Relaxed point defects in Cd4ZnTe5 (R3m)

Each is one defect in a periodic cell, named by the atoms that it adds and removes. Nearby atoms may have rearranged, and its site needn't be the most stable one. Unless it was free, the lattice is the bulk crystal's, which may come from another functional.

P in place of one Te atom (Cd28PTe34Zn7, charge +1), relaxed in r2SCAN+rVV10:
70
Lattice="-9.0854 -7.8682 0 2.2714 -11.8023 0 0 -2.6227 18.6466" pbc="T T T"
Cd -2.298 -11.82 0.026
Cd 0.028 -7.855 0.043
Te -6.784 -9.191 0.918
Te -6.797 -17.076 1.017
Te -4.567 -13.141 0.982
Te 0.008 -13.114 0.964
Te -2.257 -9.184 0.983
Te -4.523 -5.245 1.005
Te 0.007 -5.232 0.999
Cd -6.734 -9.243 3.698
Cd -6.832 -17.066 3.819
Cd -4.48 -13.129 3.775
Cd 0.002 -13.102 3.754
Cd -2.205 -9.172 3.778
Cd -4.565 -5.244 3.804
Cd 0.08 -5.249 3.789
Te 0.05 -2.605 4.694
Te -6.754 -14.443 4.776
Te -2.228 -14.43 4.834
Te -4.488 -10.496 4.764
Te -6.82 -6.622 4.799
Te -2.22 -6.532 4.818
Te 0.021 -10.538 4.858
Zn -3.809 -17.915 7.195
Zn -8.723 -10.266 7.242
Zn -2.034 -7.386 7.239
Zn -6.795 -14.449 7.375
Zn -4.668 -10.466 7.372
Zn -2.338 -14.123 7.456
Zn 0.005 -10.921 7.477
Te -4.446 -15.618 8.238
Te -6.807 -11.824 8.192
Te 0.228 -8.167 8.228
Te -4.423 -7.866 8.237
Te -2.458 -11.63 8.27
Te 0.11 -14.8 8.403
P 1.431 -12.579 8.407
Cd -7.037 -19.849 10.83
Cd -6.85 -11.749 11.039
Cd -4.589 -15.775 11.09
Cd -2.353 -11.827 11.097
Cd -0.011 -7.886 11.057
Cd -4.539 -7.848 11.105
Cd -2.296 -3.737 11.181
Te -6.842 -17.206 11.908
Te -6.899 -9.106 11.929
Te -2.256 -17.016 12.006
Te -4.632 -13.142 12.036
Te -2.287 -9.186 12.049
Te -0.046 -5.238 11.958
Te -0.112 -13.006 12.296
Cd -6.807 -17.101 14.738
Cd -2.272 -17.047 14.836
Cd -6.835 -9.16 14.757
Cd -0.005 -5.257 14.785
Cd -4.571 -13.107 14.856
Cd -2.275 -9.18 14.866
Cd -0.024 -13.094 15.093
Te -4.542 -18.37 15.814
Te -6.834 -14.48 15.768
Te -4.57 -10.476 15.799
Te -2.267 -6.55 15.822
Te 0.033 -2.648 15.817
Te -2.326 -14.449 15.874
Te 0.014 -10.435 15.892
Cd -4.542 -18.383 18.63
Cd -6.82 -14.444 18.579
Cd -9.074 -10.497 18.621
Cd -4.518 -10.472 18.61
Cd -2.265 -6.551 18.626

P in place of one Te atom (Cd64PTe79Zn16, charge -1), relaxed in r2SCAN+rVV10:
160
Lattice="-18.1708 0 0 -9.0854 -15.7364 0 -9.0854 5.2455 18.6466" pbc="T T T"
Cd -9.086 -7.869 0.001
Cd -11.357 -3.935 0.001
Cd -6.814 -3.936 0.001
Te -22.703 -13.11 0.983
Te -18.171 -13.113 0.992
Te -13.643 -13.109 0.984
Te -9.086 -13.115 0.998
Te -20.44 -9.186 0.99
Te -15.904 -9.185 0.991
Te -11.359 -9.183 1.007
Te -6.815 -9.183 1.007
Te -18.172 -5.267 0.981
Te -13.631 -5.249 1.005
Te -9.086 -5.248 1.012
Te -4.541 -5.25 1.004
Te -15.901 -1.315 0.997
Te -11.358 -1.312 1.005
Te -6.813 -1.313 1.005
Te -2.273 -1.316 0.998
Cd -27.26 -13.103 3.815
Cd -22.716 -13.112 3.8
Cd -18.174 -13.116 3.804
Cd -13.633 -13.112 3.8
Cd -24.991 -9.17 3.823
Cd -20.445 -9.179 3.802
Cd -15.9 -9.179 3.802
Cd -11.357 -9.17 3.823
Cd -22.722 -5.245 3.821
Cd -18.171 -5.247 3.798
Cd -13.623 -5.245 3.821
Cd -9.088 -5.243 3.832
Cd -20.451 -1.315 3.814
Cd -15.895 -1.313 3.813
Cd -11.355 -1.316 3.821
Cd -6.821 -1.317 3.822
Te -27.261 -10.486 4.826
Te -22.717 -10.492 4.81
Te -18.173 -10.492 4.807
Te -13.631 -10.493 4.809
Te -24.989 -6.554 4.829
Te -20.442 -6.557 4.808
Te -15.902 -6.558 4.809
Te -11.36 -6.555 4.825
Te -22.72 -2.624 4.828
Te -18.172 -2.625 4.805
Te -13.629 -2.624 4.824
Te -9.09 -2.622 4.83
Te -20.447 1.311 4.807
Te -15.904 1.312 4.807
Te -11.363 1.312 4.811
Te -6.817 1.311 4.812
Zn -18.164 -10.494 7.448
Zn -18.164 -2.632 7.449
Zn -15.892 1.313 7.45
Zn -27.257 -10.457 7.474
Zn -22.712 -10.484 7.453
Zn -13.619 -10.488 7.451
Zn -20.443 -6.561 7.451
Zn -15.884 -6.563 7.452
Zn -25.011 -6.539 7.479
Zn -11.337 -6.541 7.474
Zn -22.739 -2.637 7.477
Zn -13.603 -2.636 7.471
Zn -9.09 -2.649 7.48
Zn -20.441 1.311 7.45
Zn -11.348 1.304 7.453
Zn -6.815 1.303 7.455
Te -29.522 -11.806 8.197
Te -24.984 -11.802 8.195
Te -20.439 -11.806 8.193
Te -15.891 -11.807 8.193
Te -22.72 -7.863 8.203
Te -18.163 -7.871 8.193
Te -13.614 -7.871 8.205
Te -20.441 -3.937 8.195
Te -15.891 -3.941 8.197
Te -22.709 -0.004 8.198
Te -18.165 -0.006 8.191
Te -13.624 -0.004 8.197
Te -9.082 -0.013 8.206
Te -27.259 -7.86 8.259
Te -24.992 -3.935 8.262
Te -11.354 -3.94 8.261
Cd -29.524 -11.78 11.024
Cd -24.988 -11.773 11.024
Cd -20.443 -11.806 11.021
Cd -15.904 -11.811 11.02
Cd -22.74 -7.851 11.04
Cd -18.168 -7.873 11.02
Cd -13.596 -7.867 11.04
Cd -15.864 -3.955 11.026
Cd -20.471 -3.949 11.024
Cd -22.751 -0.028 11.027
Cd -18.173 -0.007 11.018
Cd -13.604 -0.026 11.026
Cd -9.098 -0.042 11.043
Cd -27.255 -7.586 11.123
Cd -25.239 -4.083 11.127
Cd -11.108 -4.09 11.126
Te -29.474 -9.159 11.999
Te -25.033 -9.152 11.998
Te -20.449 -9.18 12.013
Te -15.893 -9.186 12.013
P -27.257 -5.255 11.986
Te -22.768 -5.218 11.999
Te -18.171 -5.243 12.011
Te -13.575 -5.233 12
Te -24.997 -1.378 12.002
Te -11.363 -1.384 12.001
Te -20.45 -1.316 12.016
Te -15.901 -1.322 12.016
Te -22.71 2.611 12.012
Te -18.17 2.616 12.015
Te -13.635 2.611 12.011
Te -9.09 2.604 12.014
Cd -27.258 -5.261 14.47
Cd -29.528 -9.152 14.806
Cd -20.448 -9.179 14.828
Cd -15.896 -9.181 14.827
Cd -24.983 -9.145 14.806
Cd -22.747 -5.264 14.807
Cd -18.172 -5.255 14.829
Cd -13.595 -5.272 14.807
Cd -25.024 -1.338 14.81
Cd -20.453 -1.318 14.832
Cd -15.891 -1.321 14.832
Cd -11.323 -1.341 14.809
Cd -22.723 2.621 14.828
Cd -18.17 2.628 14.831
Cd -13.62 2.621 14.829
Cd -9.087 2.611 14.828
Te -31.793 -10.493 15.824
Te -27.255 -10.484 15.823
Te -22.724 -10.491 15.825
Te -18.173 -10.497 15.824
Te -20.455 -6.554 15.826
Te -15.892 -6.558 15.825
Te -29.466 -6.533 15.788
Te -25.049 -6.525 15.789
Te -27.258 -2.712 15.787
Te -22.728 -2.631 15.823
Te -18.174 -2.627 15.832
Te -13.62 -2.639 15.823
Te -24.988 1.292 15.824
Te -20.445 1.309 15.832
Te -15.898 1.306 15.832
Te -11.357 1.288 15.822
Cd -31.799 -10.491 18.634
Cd -27.255 -10.491 18.636
Cd -22.714 -10.49 18.635
Cd -29.517 -6.553 18.589
Cd -24.997 -6.551 18.589
Cd -20.445 -6.557 18.636
Cd -15.898 -6.558 18.635
Cd -27.257 -2.64 18.584
Cd -22.716 -2.625 18.636
Cd -13.627 -2.626 18.635
Cd -24.987 1.307 18.634
Cd -11.355 1.307 18.633
Cd -9.086 5.244 18.638

P in place of one Te atom (Cd64PTe79Zn16, atomic moments summing to 0.7 μB), relaxed in r2SCAN+rVV10:
160
Lattice="-18.1708 0 0 -9.0854 -15.7364 0 -9.0854 5.2455 18.6466" pbc="T T T"
Cd -9.087 -7.866 0.004
Cd -11.356 -3.933 0.004
Cd -6.814 -3.934 0.002
Te -22.705 -13.108 0.984
Te -18.17 -13.111 0.992
Te -13.644 -13.107 0.983
Te -9.088 -13.112 0.999
Te -20.442 -9.181 0.993
Te -15.903 -9.181 0.992
Te -11.36 -9.18 1.005
Te -6.815 -9.18 1.005
Te -18.173 -5.257 0.984
Te -13.63 -5.245 1.003
Te -9.086 -5.246 1.01
Te -4.542 -5.247 1.002
Te -15.899 -1.312 0.996
Te -11.356 -1.31 1.003
Te -6.814 -1.312 1.005
Te -2.275 -1.313 0.998
Cd -27.261 -13.102 3.818
Cd -22.716 -13.11 3.804
Cd -18.174 -13.113 3.806
Cd -13.634 -13.111 3.802
Cd -24.991 -9.17 3.822
Cd -20.446 -9.178 3.806
Cd -15.901 -9.177 3.805
Cd -11.358 -9.169 3.822
Cd -22.722 -5.244 3.82
Cd -18.172 -5.244 3.802
Cd -13.624 -5.244 3.82
Cd -9.089 -5.242 3.829
Cd -20.454 -1.312 3.817
Cd -15.895 -1.312 3.816
Cd -11.356 -1.314 3.821
Cd -6.824 -1.314 3.822
Te -27.262 -10.482 4.826
Te -22.719 -10.49 4.809
Te -18.173 -10.49 4.805
Te -13.632 -10.491 4.807
Te -24.99 -6.553 4.821
Te -20.443 -6.556 4.806
Te -15.903 -6.556 4.807
Te -11.36 -6.554 4.824
Te -22.725 -2.624 4.826
Te -18.175 -2.621 4.805
Te -13.628 -2.624 4.823
Te -9.091 -2.623 4.827
Te -20.45 1.314 4.808
Te -15.905 1.314 4.806
Te -11.363 1.313 4.808
Te -6.819 1.313 4.809
Zn -18.166 -10.494 7.444
Zn -13.622 -10.489 7.447
Zn -20.442 -6.561 7.447
Zn -15.887 -6.562 7.447
Zn -18.165 -2.626 7.446
Zn -15.892 1.316 7.448
Zn -11.35 1.306 7.449
Zn -6.818 1.305 7.45
Zn -27.256 -10.46 7.473
Zn -22.71 -10.485 7.45
Zn -25.005 -6.543 7.468
Zn -11.339 -6.541 7.47
Zn -22.737 -2.634 7.473
Zn -13.607 -2.632 7.469
Zn -9.092 -2.643 7.473
Zn -20.443 1.312 7.451
Te -29.524 -11.802 8.196
Te -24.982 -11.799 8.193
Te -20.438 -11.806 8.191
Te -15.893 -11.807 8.191
Te -22.719 -7.863 8.198
Te -18.164 -7.871 8.189
Te -13.616 -7.87 8.199
Te -24.996 -3.938 8.249
Te -20.441 -3.938 8.19
Te -15.894 -3.94 8.193
Te -22.715 -0.004 8.197
Te -18.166 -0.002 8.189
Te -13.624 -0.002 8.195
Te -9.084 -0.011 8.203
Te -27.256 -7.856 8.255
Te -11.353 -3.939 8.257
Cd -29.52 -11.767 11.019
Cd -24.986 -11.767 11.016
Cd -20.445 -11.802 11.013
Cd -15.904 -11.809 11.012
Cd -22.731 -7.85 11.028
Cd -18.168 -7.869 11.011
Cd -13.598 -7.865 11.027
Cd -20.469 -3.937 11.012
Cd -15.866 -3.943 11.015
Cd -22.753 -0.023 11.02
Cd -18.172 0.004 11.011
Cd -13.609 -0.014 11.018
Cd -9.102 -0.033 11.033
Cd -27.231 -7.574 11.106
Cd -25.239 -4.088 11.095
Cd -11.107 -4.07 11.11
Te -20.448 -9.177 12.015
Te -15.892 -9.183 12.015
Te -29.468 -9.139 12
Te -25.03 -9.146 12
P -27.269 -5.247 12.013
Te -22.78 -5.219 12.003
Te -18.173 -5.241 12.013
Te -13.57 -5.229 12.001
Te -25.008 -1.386 12.002
Te -11.371 -1.377 12.003
Te -20.454 -1.31 12.018
Te -15.904 -1.316 12.017
Te -22.71 2.618 12.013
Te -18.17 2.626 12.016
Te -13.638 2.619 12.012
Te -9.093 2.61 12.014
Cd -27.263 -5.246 14.504
Cd -20.449 -9.176 14.828
Cd -15.896 -9.18 14.827
Cd -29.522 -9.149 14.805
Cd -24.985 -9.142 14.806
Cd -22.744 -5.254 14.812
Cd -13.599 -5.261 14.809
Cd -18.172 -5.247 14.83
Cd -25.021 -1.328 14.806
Cd -20.451 -1.312 14.833
Cd -15.894 -1.313 14.831
Cd -11.33 -1.328 14.808
Cd -22.719 2.624 14.827
Cd -18.17 2.63 14.83
Cd -13.625 2.627 14.827
Cd -9.089 2.617 14.826
Te -31.789 -10.486 15.821
Te -27.255 -10.482 15.822
Te -22.727 -10.485 15.825
Te -18.174 -10.493 15.826
Te -20.456 -6.551 15.826
Te -15.892 -6.556 15.825
Te -29.472 -6.527 15.798
Te -25.049 -6.52 15.792
Te -27.263 -2.696 15.799
Te -22.73 -2.624 15.824
Te -18.174 -2.622 15.833
Te -13.621 -2.632 15.822
Te -24.989 1.301 15.823
Te -20.444 1.313 15.833
Te -15.9 1.311 15.832
Te -11.36 1.3 15.823
Cd -31.796 -10.489 18.637
Cd -27.255 -10.488 18.638
Cd -22.716 -10.488 18.638
Cd -18.172 -10.49 18.643
Cd -20.447 -6.554 18.641
Cd -15.899 -6.554 18.641
Cd -29.517 -6.55 18.605
Cd -24.997 -6.548 18.598
Cd -27.258 -2.633 18.604
Cd -22.715 -2.621 18.64
Cd -13.628 -2.623 18.638
Cd -24.986 1.31 18.637
Cd -11.357 1.31 18.636

Li in place of one Cd atom (Cd27LiTe35Zn7, charge +1), loosely relaxed in r2SCAN+rVV10:
70
Lattice="-9.0854 -7.8682 0 2.2714 -11.8023 0 0 -2.6227 18.6466" pbc="T T T"
Cd -4.525 -15.762 0.004
Cd -6.818 -11.752 0.041
Cd -4.536 -7.883 0.019
Cd -0.04 -7.904 0.025
Cd -2.284 -3.927 0.022
Cd -2.265 -11.814 0.055
Te -6.815 -17.045 0.996
Te -4.557 -13.13 0.975
Te 0.031 -13.111 1.01
Te -4.539 -5.263 1.015
Te -0.001 -5.258 0.965
Te -6.816 -9.151 1.055
Te -2.283 -9.202 1.059
Cd -6.822 -17.01 3.802
Cd -4.546 -13.096 3.779
Cd 0.001 -13.069 3.809
Cd -4.603 -5.24 3.815
Cd -0.029 -5.216 3.767
Cd -6.765 -9.153 3.864
Cd -2.229 -9.168 3.869
Te -2.252 -14.393 4.747
Te -6.827 -14.382 4.767
Te -4.515 -10.491 4.816
Te -2.307 -6.516 4.77
Te 0.01 -2.588 4.831
Te -4.59 -18.343 4.871
Te 0.049 -10.479 4.884
Zn -2.18 -14.169 7.35
Zn -0.007 -3.321 7.302
Zn -6.778 -14.363 7.392
Zn -4.543 -10.397 7.431
Zn -2.428 -6.456 7.391
Zn -4.455 -18.072 7.478
Zn -0.084 -10.178 7.494
Te -4.403 -15.485 8.08
Te -0.093 -7.605 8.092
Te -2.249 -11.64 8.239
Te -4.598 -7.804 8.22
Te -6.753 -11.819 8.265
Te -2.359 -3.902 8.255
Te -6.805 -18.862 8.638
Cd -4.458 -15.791 10.863
Cd -0.048 -7.919 10.875
Cd -4.505 -7.978 11.045
Li -6.819 -20.157 11.133
Te -6.793 -17.435 11.091
Cd -2.304 -11.935 11.063
Cd -6.821 -11.843 11.116
Cd -2.275 -4.013 11.118
Te -2.298 -17.149 12.019
Te -4.587 -13.267 12.038
Te -0.008 -13.192 12.016
Te -2.215 -9.283 12.011
Te -6.795 -9.229 12.009
Te 0.019 -5.382 12.037
Cd -2.284 -17.028 14.819
Cd 0.006 -13.228 14.786
Cd -4.481 -13.15 14.841
Cd -6.785 -9.312 14.779
Cd -2.296 -9.159 14.81
Cd -0.066 -5.279 14.845
Cd -6.831 -17.103 15.538
Te -4.479 -18.478 15.82
Te -6.817 -14.384 15.847
Te -0.093 -10.6 15.837
Te 0.018 -2.666 15.839
Te -2.255 -14.464 15.892
Te -4.505 -10.54 15.853
Te -2.312 -6.578 15.854
Cd -9.076 -10.481 18.643

Li in place of one Cd atom (Cd63LiTe80Zn16, charge -1), relaxed in r2SCAN+rVV10:
160
Lattice="-18.1708 0 0 -9.0854 -15.7364 0 -9.0854 5.2455 18.6466" pbc="T T T"
Cd -24.982 -11.781 0.023
Cd -20.439 -11.801 0.008
Cd -15.898 -11.802 0.008
Cd -11.354 -11.783 0.021
Cd -18.17 -7.869 0.008
Cd -13.611 -7.855 0.025
Cd -4.56 -7.857 0.027
Cd -9.085 -7.797 0.028
Cd -11.3 -3.966 0.027
Cd -6.876 -3.968 0.024
Cd -20.458 -3.944 0.021
Cd -15.883 -3.942 0.022
Cd -18.168 0.001 0.018
Cd -13.61 -0.007 0.023
Cd -9.086 -0.019 0.024
Cd -4.557 -0.01 0.021
Te -22.712 -13.114 1.007
Te -18.17 -13.119 1.006
Te -13.626 -13.115 1.005
Te -9.084 -13.113 1.008
Te -20.446 -9.178 1.006
Te -15.896 -9.179 1.006
Te -11.346 -9.171 1.019
Te -6.829 -9.171 1.023
Te -18.171 -5.246 1.005
Te -13.616 -5.238 1.022
Te -4.557 -5.237 1.019
Te -15.897 -1.312 1.009
Te -11.356 -1.326 1.023
Te -6.816 -1.327 1.018
Te -2.271 -1.313 1.007
Te -9.088 -5.243 1.103
Cd -27.255 -13.096 3.825
Cd -22.71 -13.109 3.823
Cd -18.168 -13.118 3.824
Cd -13.631 -13.112 3.821
Cd -20.448 -9.178 3.823
Cd -15.897 -9.177 3.823
Li -9.09 -5.25 3.801
Cd -18.171 -5.249 3.821
Cd -20.452 -1.319 3.825
Cd -15.88 -1.319 3.827
Cd -6.874 -1.347 3.85
Cd -24.984 -9.101 3.855
Cd -11.364 -9.109 3.851
Cd -22.771 -5.285 3.851
Cd -13.566 -5.287 3.855
Cd -11.282 -1.343 3.856
Te -27.259 -10.477 4.805
Te -22.725 -10.485 4.81
Te -18.174 -10.491 4.813
Te -13.624 -10.489 4.81
Te -20.45 -6.554 4.81
Te -15.895 -6.554 4.81
Te -11.253 -6.5 4.781
Te -6.918 -6.49 4.782
Te -9.079 -2.75 4.78
Te -22.721 -2.63 4.803
Te -18.169 -2.622 4.81
Te -13.612 -2.63 4.802
Te -20.44 1.31 4.811
Te -15.901 1.311 4.811
Te -11.357 1.304 4.809
Te -6.813 1.3 4.808
Zn -27.256 -10.477 7.438
Zn -22.711 -10.486 7.445
Zn -13.632 -10.486 7.446
Zn -24.973 -6.558 7.38
Zn -20.441 -6.56 7.446
Zn -15.899 -6.559 7.446
Zn -11.365 -6.559 7.379
Zn -22.719 -2.626 7.436
Zn -18.169 -2.624 7.447
Zn -13.617 -2.627 7.433
Zn -9.082 -2.609 7.377
Zn -20.445 1.315 7.448
Zn -15.897 1.315 7.448
Zn -11.353 1.315 7.445
Zn -6.817 1.314 7.444
Zn -18.171 -10.49 7.45
Te -29.528 -11.801 8.197
Te -24.983 -11.801 8.196
Te -20.44 -11.802 8.203
Te -15.899 -11.803 8.203
Te -27.253 -7.865 8.184
Te -22.708 -7.869 8.194
Te -18.168 -7.872 8.205
Te -13.63 -7.87 8.193
Te -24.982 -3.934 8.186
Te -20.44 -3.935 8.197
Te -15.897 -3.935 8.196
Te -11.353 -3.935 8.183
Te -22.713 0 8.197
Te -18.17 0 8.199
Te -13.626 -0.001 8.196
Te -9.084 0.003 8.193
Cd -29.526 -11.801 11.016
Cd -24.982 -11.801 11.015
Cd -20.438 -11.801 11.023
Cd -15.899 -11.801 11.023
Cd -27.253 -7.866 10.993
Cd -22.711 -7.867 11.01
Cd -18.168 -7.869 11.026
Cd -13.625 -7.867 11.01
Cd -24.982 -3.934 10.995
Cd -20.438 -3.934 11.016
Cd -15.896 -3.934 11.015
Cd -11.354 -3.933 10.993
Cd -22.711 0 11.016
Cd -18.168 0 11.02
Cd -13.625 0.001 11.015
Cd -9.082 0 11.009
Te -29.524 -9.179 12.023
Te -24.985 -9.179 12.023
Te -20.443 -9.179 12.034
Te -15.895 -9.18 12.034
Te -27.255 -5.245 12.017
Te -22.713 -5.245 12.024
Te -18.168 -5.246 12.03
Te -13.624 -5.245 12.024
Te -24.983 -1.314 12.024
Te -20.441 -1.312 12.029
Te -15.897 -1.313 12.026
Te -11.355 -1.314 12.023
Te -22.712 2.622 12.029
Te -18.17 2.623 12.027
Te -13.627 2.623 12.029
Te -9.084 2.619 12.033
Cd -29.525 -9.183 14.838
Cd -24.987 -9.183 14.838
Cd -20.442 -9.178 14.85
Cd -15.896 -9.178 14.849
Cd -27.256 -5.244 14.829
Cd -22.71 -5.24 14.838
Cd -18.169 -5.24 14.847
Cd -13.631 -5.239 14.838
Cd -24.979 -1.309 14.838
Cd -20.436 -1.307 14.848
Cd -15.905 -1.307 14.845
Cd -11.363 -1.309 14.838
Cd -22.711 2.623 14.845
Cd -18.173 2.618 14.845
Cd -13.631 2.622 14.846
Cd -9.084 2.621 14.849
Te -31.797 -10.492 15.849
Te -27.257 -10.494 15.848
Te -22.715 -10.491 15.848
Te -18.17 -10.492 15.847
Te -29.529 -6.557 15.836
Te -24.985 -6.557 15.836
Te -20.443 -6.556 15.848
Te -15.899 -6.556 15.849
Te -27.258 -2.621 15.836
Te -22.712 -2.621 15.849
Te -18.171 -2.624 15.85
Te -24.984 1.31 15.848
Te -20.446 1.313 15.848
Te -15.9 1.313 15.846
Te -11.358 1.311 15.847
Te -13.632 -2.621 15.85

Cu in place of one Zn atom (Cd28CuTe35Zn6, charge +1), relaxed in r2SCAN+rVV10:
70
Lattice="-9.0854 -7.8682 0 2.2714 -11.8023 0 0 -2.6227 18.6466" pbc="T T T"
Cd -9.058 -7.869 0.029
Cd -2.307 -3.955 0.024
Te -4.515 -13.116 0.947
Te -6.813 -17.046 0.965
Te 0.008 -13.12 0.963
Te -6.796 -9.205 1.018
Te -2.257 -9.168 1.006
Te -4.571 -5.27 0.989
Te 0.002 -5.236 0.955
Cd -4.523 -13.214 3.734
Cd 0.037 -5.274 3.748
Cd -6.738 -17.018 3.752
Cd 0.038 -13.107 3.754
Cd -6.831 -9.186 3.825
Cd -2.315 -9.189 3.807
Cd -4.49 -5.259 3.784
Te -6.792 -14.439 4.739
Te -2.233 -14.429 4.763
Te -4.563 -10.571 4.798
Te 0.047 -10.464 4.772
Te -6.772 -6.569 4.771
Te -2.227 -6.564 4.817
Te -0.001 -2.665 4.809
Cu -6.607 -14.626 7.234
Zn 0.191 -11.253 7.203
Zn -3.813 -10.075 7.191
Zn -4.455 -18.324 7.37
Zn -2.444 -14.451 7.369
Zn -2.281 -6.27 7.43
Zn -0.178 -2.776 7.426
Te -6.62 -19.854 8.22
Te -4.566 -15.788 8.197
Te -2.163 -11.833 8.226
Te -4.407 -7.758 8.221
Te -7.434 -12.422 8.345
Te 0.159 -7.052 8.349
Te -2.476 -3.784 8.262
Cd -4.553 -15.724 11.005
Cd -6.853 -19.661 11.055
Cd -6.97 -11.885 11.137
Cd -2.261 -11.769 11.085
Cd -4.536 -7.867 11.062
Cd -2.341 -3.928 11.084
Cd 0.012 -7.691 11.152
Te -6.836 -17.027 11.985
Te -4.57 -13.086 11.963
Te -6.824 -9.212 11.955
Te -2.232 -9.141 11.995
Te -2.325 -17.059 12.051
Te -0.014 -13.106 12.057
Te -0.133 -5.169 12.285
Cd -6.823 -17.046 14.811
Cd -4.546 -13.096 14.789
Cd -6.801 -9.187 14.79
Cd -2.27 -9.175 14.828
Cd -2.29 -17.032 14.865
Cd -0.002 -13.106 14.878
Cd -0.03 -5.23 15.087
Te -4.557 -18.375 15.797
Te -6.783 -14.436 15.824
Te -2.286 -14.408 15.82
Te -4.537 -10.495 15.812
Te 0 -10.478 15.823
Te -2.326 -6.583 15.873
Te 0.018 -2.569 15.875
Cd -4.55 -18.361 18.608
Cd -6.799 -14.43 18.631
Cd -2.257 -14.401 18.63
Cd -4.544 -10.506 18.632
Cd 0.002 -10.477 18.631

Cu in place of one Zn atom (Cd64CuTe80Zn15, charge -1), relaxed in r2SCAN+rVV10:
160
Lattice="-18.1708 0 0 -9.0854 -15.7364 0 -9.0854 5.2455 18.6466" pbc="T T T"
Cd -24.978 -11.803 0
Cd -20.433 -11.801 0.009
Cd -15.901 -11.8 0.01
Cd -22.706 -7.871 0.01
Cd -18.164 -7.875 0.009
Cd -13.628 -7.873 0.012
Cd -9.081 -7.871 0.015
Cd -20.437 -3.94 0.001
Cd -15.895 -3.938 -0.001
Cd -11.354 -3.936 0.013
Cd -6.809 -3.935 0.017
Cd -13.621 0 -0.002
Cd -9.082 0.001 0.009
Te -22.709 -13.117 1.006
Te -18.167 -13.123 1.008
Te -13.624 -13.118 1.005
Te -9.082 -13.117 1
Te -20.443 -9.179 1.005
Te -15.892 -9.18 1.012
Te -11.354 -9.185 1.009
Te -6.809 -9.184 1.009
Te -18.166 -5.249 1.007
Te -13.626 -5.249 1.009
Te -9.083 -5.249 1.014
Te -4.537 -5.248 1.01
Te -15.896 -1.314 0.999
Te -11.354 -1.315 1.008
Te -6.809 -1.313 1.009
Te -2.268 -1.314 1
Cd -27.251 -13.116 3.818
Cd -22.695 -13.111 3.828
Cd -18.168 -13.055 3.836
Cd -13.637 -13.113 3.827
Cd -24.96 -9.192 3.83
Cd -20.375 -9.216 3.833
Cd -15.95 -9.218 3.842
Cd -11.362 -9.189 3.829
Cd -22.69 -5.258 3.831
Cd -18.162 -5.264 3.829
Cd -13.635 -5.258 3.828
Cd -9.078 -5.25 3.831
Cd -20.438 -1.317 3.819
Cd -15.893 -1.315 3.818
Cd -11.352 -1.301 3.828
Cd -6.81 -1.302 3.83
Te -27.248 -10.493 4.808
Te -22.697 -10.491 4.815
Te -13.625 -10.489 4.815
Te -24.977 -6.563 4.81
Te -20.436 -6.572 4.814
Te -15.889 -6.571 4.816
Te -11.351 -6.561 4.812
Te -22.71 -2.629 4.812
Te -18.165 -2.63 4.813
Te -13.622 -2.63 4.81
Te -9.083 -2.628 4.814
Te -20.44 1.308 4.812
Te -15.892 1.308 4.813
Te -11.345 1.305 4.817
Te -6.821 1.305 4.815
Te -18.166 -10.5 4.907
Zn -27.242 -10.503 7.449
Zn -22.654 -10.534 7.467
Cu -18.156 -10.498 7.487
Zn -13.664 -10.536 7.467
Zn -24.962 -6.569 7.452
Zn -20.375 -6.575 7.467
Zn -15.945 -6.582 7.468
Zn -11.361 -6.57 7.454
Zn -22.697 -2.626 7.454
Zn -18.155 -2.632 7.456
Zn -13.621 -2.627 7.451
Zn -9.077 -2.614 7.457
Zn -20.432 1.305 7.455
Zn -15.883 1.305 7.455
Zn -11.359 1.36 7.469
Zn -6.8 1.37 7.469
Te -29.518 -11.808 8.193
Te -24.97 -11.811 8.194
Te -20.383 -11.782 8.174
Te -15.941 -11.776 8.176
Te -27.245 -7.879 8.193
Te -22.689 -7.881 8.189
Te -18.162 -7.931 8.172
Te -13.627 -7.881 8.19
Te -24.972 -3.941 8.194
Te -20.427 -3.94 8.195
Te -15.883 -3.948 8.195
Te -11.349 -3.942 8.196
Te -22.709 -0.004 8.191
Te -18.158 -0.009 8.197
Te -13.612 -0.011 8.196
Te -9.077 0.005 8.191
Cd -29.528 -11.807 11.014
Cd -24.978 -11.806 11.012
Cd -20.448 -11.81 10.961
Cd -15.894 -11.799 10.96
Cd -27.249 -7.874 11.012
Cd -22.69 -7.881 11.003
Cd -18.168 -7.858 10.957
Cd -13.637 -7.878 11.002
Cd -24.976 -3.935 11.013
Cd -20.435 -3.934 11.014
Cd -15.899 -3.937 11.014
Cd -11.353 -3.935 11.013
Cd -22.71 0.007 11.012
Cd -18.168 -0.001 11.018
Cd -13.626 0 11.016
Cd -9.08 0.017 11.007
Te -29.526 -9.18 12.016
Te -24.975 -9.181 12.018
Te -20.425 -9.191 12.012
Te -15.907 -9.184 12.013
Te -27.251 -5.25 12.021
Te -22.708 -5.254 12.018
Te -13.624 -5.252 12.017
Te -18.168 -5.25 12.027
Te -24.983 -1.313 12.019
Te -20.442 -1.312 12.029
Te -15.897 -1.316 12.031
Te -11.35 -1.312 12.019
Te -22.716 2.625 12.025
Te -18.167 2.622 12.028
Te -13.624 2.619 12.029
Te -9.082 2.634 12.013
Cd -29.525 -9.182 14.829
Cd -24.98 -9.182 14.83
Cd -20.437 -9.182 14.805
Cd -15.899 -9.18 14.808
Cd -27.252 -5.247 14.836
Cd -22.709 -5.247 14.831
Cd -18.168 -5.245 14.832
Cd -13.626 -5.247 14.83
Cd -24.98 -1.311 14.832
Cd -20.44 -1.311 14.842
Cd -15.897 -1.312 14.844
Cd -11.353 -1.311 14.832
Cd -22.711 2.623 14.828
Cd -18.168 2.62 14.841
Cd -13.627 2.62 14.834
Cd -9.083 2.624 14.809
Te -31.8 -10.491 15.831
Te -27.253 -10.493 15.837
Te -22.706 -10.492 15.83
Te -18.169 -10.493 15.826
Te -29.526 -6.561 15.836
Te -24.98 -6.561 15.837
Te -20.439 -6.564 15.831
Te -15.897 -6.562 15.832
Te -27.252 -2.624 15.837
Te -22.711 -2.627 15.841
Te -18.169 -2.626 15.847
Te -13.623 -2.627 15.839
Te -24.986 1.312 15.831
Te -20.443 1.311 15.844
Te -15.897 1.309 15.849
Te -11.352 1.311 15.833
Cd -18.167 -10.492 18.636
Cd -20.441 -6.558 18.645
Cd -13.627 5.245 18.644
